Relaxed structures: Fm-3m ZrO2(111) on Fm-3m Cs2SnCl6(111)

4 cells of ZrO2(111) on 1 of Cs2SnCl6(111), with [1-10] along [10-1]; the film is strained by +1.2% and +1.2% in the plane and −1.1% along its normal. The learned potential PET-MAD placed the film on the substrate, for up to three pairs of terminations. DFT then relaxed up to 6 Å on each side of the interface, with the rest of the substrate held and the rest of the film rigid, and the same atoms of each slab alone.

The interface (24 Cl, 8 Cs, 56 O, 4 Sn and 28 Zr atoms), relaxed in r2SCAN+rVV10:
120
Lattice="7.2744 0 0 -3.6372 6.2998 0 0 0 56" pbc="T T F"
Cl 1.733 1.007 6.921
Cl 5.534 1.004 6.924
Cs -0.001 4.2 6.907
Cl 3.634 4.295 6.919
Sn 7.271 0.001 8.321
Cl -0.002 1.998 9.754
Cl -1.909 5.303 9.753
Cl 1.906 5.302 9.754
Cs 3.64 2.105 9.854
Cs 0 0 12.825
Cl 3.637 0.098 12.895
Cl 1.904 3.101 12.895
Cl 5.371 3.101 12.895
Sn 3.637 2.1 14.31
Cl 1.904 1.099 15.726
Cl 5.371 1.099 15.726
Cl 3.637 4.102 15.726
Cs 0 4.2 15.795
Cs 3.637 2.1 18.765
Cl 0 2.198 18.834
Cl -1.734 5.201 18.834
Cl 1.734 5.201 18.834
Sn 0 4.2 20.25
Cs 0 0 21.734
Cl -1.734 3.199 21.665
Cl 1.734 3.199 21.665
Cl 0 6.202 21.665
Cs -0.005 4.184 24.709
Cl 1.721 0.947 24.812
Cl 5.565 0.987 24.787
Cl 3.638 4.304 24.818
Sn 3.621 6.29 26.277
Cs 3.648 2.072 27.487
Cl 0.018 2.028 27.62
Cl 1.82 5.276 27.595
Cl -1.946 5.28 27.713
O 5.225 2.845 30.013
O 3.548 0.036 30.241
O 6.979 0.022 30.316
O 1.662 3.279 30.308
Zr -0.331 2.142 30.946
Zr 1.613 5.268 30.888
Zr -2.008 5.436 31.04
Zr 3.506 2.162 31.076
O 1.647 1.079 31.631
O -0.422 4.185 31.674
O 3.693 4.174 31.722
O 5.247 1.176 31.849
O 1.627 5.185 32.976
O -0.096 2.147 33.126
O 3.339 2.153 33.187
O -2.01 5.409 33.212
Zr -0.181 4.244 33.833
Zr 3.432 4.256 33.847
Zr 1.603 1.133 33.853
Zr 5.262 1.093 33.902
O 5.268 3.181 34.516
O 3.536 0.024 34.571
O 6.995 0.035 34.572
O 1.614 3.266 34.623
O 1.623 1.106 36.047
O 5.261 1.106 36.047
O -0.195 4.256 36.047
O 3.442 4.256 36.047
Zr 3.442 0.057 36.764
Zr 7.079 0.057 36.764
Zr 1.624 3.207 36.764
Zr 5.261 3.207 36.764
O -0.195 2.156 37.481
O 3.442 2.156 37.481
O -2.014 5.306 37.481
O 1.624 5.306 37.481
O 3.442 0.056 38.948
O 7.079 0.056 38.948
O 1.623 3.206 38.948
O 5.261 3.206 38.948
Zr -0.195 2.156 39.665
Zr 3.442 2.156 39.665
Zr -2.014 5.306 39.665
Zr 1.624 5.306 39.665
O 1.624 1.106 40.382
O 5.261 1.106 40.382
O -0.195 4.256 40.382
O 3.442 4.256 40.382
O -0.195 2.156 41.849
O 3.442 2.156 41.849
O -2.014 5.306 41.849
O 1.623 5.306 41.849
Zr 1.624 1.107 42.566
Zr 5.261 1.107 42.566
Zr -0.195 4.256 42.566
Zr 3.442 4.256 42.566
O 3.442 0.056 43.283
O 7.079 0.056 43.283
O 1.624 3.206 43.283
O 5.261 3.206 43.283
O 1.624 1.104 44.753
O 5.261 1.104 44.753
O -0.195 4.254 44.753
O 3.443 4.254 44.753
Zr 3.436 0.055 45.464
Zr 7.073 0.055 45.464
Zr 1.617 3.204 45.464
Zr 5.254 3.204 45.464
O -0.194 2.154 46.192
O 3.443 2.154 46.192
O -2.013 5.304 46.192
O 1.624 5.304 46.192
O 3.445 0.055 47.595
O 7.082 0.055 47.595
O 1.626 3.205 47.595
O 5.263 3.205 47.595
Zr -0.197 2.147 48.316
Zr 3.44 2.147 48.316
Zr -2.016 5.297 48.316
Zr 1.622 5.297 48.316
O 1.627 1.108 49.085
O 5.265 1.108 49.085
O -0.191 4.258 49.085
O 3.446 4.258 49.085

The strained slab of Fm-3m ZrO2(111) alone (56 O and 28 Zr atoms), relaxed in r2SCAN+rVV10:
84
Lattice="7.2744 0 0 -3.6372 6.2998 0 0 0 33.6" pbc="T T F"
O 5.259 2.927 7.306
O 3.541 0.016 7.514
O 6.982 0.015 7.507
O 1.643 3.288 7.565
Zr -0.297 2.154 8.248
Zr 3.532 2.169 8.242
Zr 1.628 5.279 8.178
Zr -2.007 5.411 8.329
O 1.619 1.073 8.887
O -0.398 4.188 8.969
O 3.656 4.197 8.979
O 5.266 1.166 9.081
O 1.623 5.205 10.264
O -0.102 2.149 10.403
O 3.352 2.146 10.395
O -2.003 5.4 10.473
Zr 1.627 1.137 11.102
Zr -0.179 4.247 11.104
Zr 3.434 4.246 11.106
Zr 5.263 1.09 11.15
O 3.527 0.037 11.834
O 7.002 0.032 11.829
O 5.261 3.179 11.778
O 1.629 3.255 11.874
O 1.627 1.106 13.304
O 5.264 1.106 13.304
O -0.192 4.256 13.304
O 3.446 4.256 13.304
Zr 3.446 0.056 14.021
Zr 7.083 0.056 14.021
Zr 1.627 3.206 14.021
Zr 5.264 3.206 14.021
O -0.191 2.155 14.738
O 3.446 2.155 14.738
O -2.01 5.305 14.738
O 1.627 5.305 14.738
O 3.446 0.056 16.205
O 7.083 0.056 16.205
O 1.627 3.206 16.205
O 5.264 3.206 16.205
Zr -0.191 2.156 16.922
Zr 3.446 2.156 16.922
Zr -2.01 5.306 16.922
Zr 1.627 5.306 16.922
O 1.627 1.106 17.639
O 5.264 1.106 17.639
O -0.191 4.255 17.639
O 3.446 4.255 17.639
O -0.192 2.156 19.106
O 3.446 2.156 19.106
O -2.01 5.306 19.106
O 1.627 5.306 19.106
Zr 1.627 1.106 19.823
Zr 5.264 1.106 19.823
Zr -0.191 4.256 19.823
Zr 3.446 4.256 19.823
O 3.446 0.056 20.541
O 7.083 0.056 20.541
O 1.627 3.205 20.541
O 5.264 3.205 20.541
O 1.628 1.104 22.011
O 5.265 1.104 22.011
O -0.191 4.254 22.011
O 3.446 4.254 22.011
Zr 3.439 0.054 22.721
Zr 7.077 0.054 22.721
Zr 1.621 3.204 22.721
Zr 5.258 3.204 22.721
O -0.191 2.153 23.45
O 3.446 2.153 23.45
O -2.009 5.303 23.45
O 1.628 5.303 23.45
O 3.448 0.054 24.853
O 7.085 0.054 24.853
O 1.63 3.204 24.853
O 5.267 3.204 24.853
Zr -0.193 2.147 25.573
Zr 3.444 2.147 25.573
Zr -2.012 5.297 25.573
Zr 1.625 5.297 25.573
O 1.631 1.107 26.342
O 5.268 1.107 26.342
O -0.188 4.257 26.342
O 3.45 4.257 26.342
